Relaxed structures from a DFT study of rock-salt MgO; (001) film at -2% biaxial strain

They can include metastable forms, forms that only their symmetry keeps from distorting, and reference structures, such as a clean host or a free molecule. Many lattices were held, and may come from another functional. Learned potentials proposed many of the starting structures, and made any amorphous part.

A crystal, started in the rock salt structure (MgO), relaxed in PBEsol while clamped as a (001) film:
{"group": "I4/mmm", "cell": {"a": 2.918, "c": 4.265}, "sites": [["Mg", "2a", 0, 0, 0], ["O", "2b", 0, 0, 0.5]]}

A crystal, started in the rock salt structure (MgO), relaxed in LDA while clamped as a (001) film:
{"group": "I4/mmm", "cell": {"a": 2.884, "c": 4.213}, "sites": [["Mg", "2a", 0, 0, 0], ["O", "2b", 0, 0, 0.5]]}
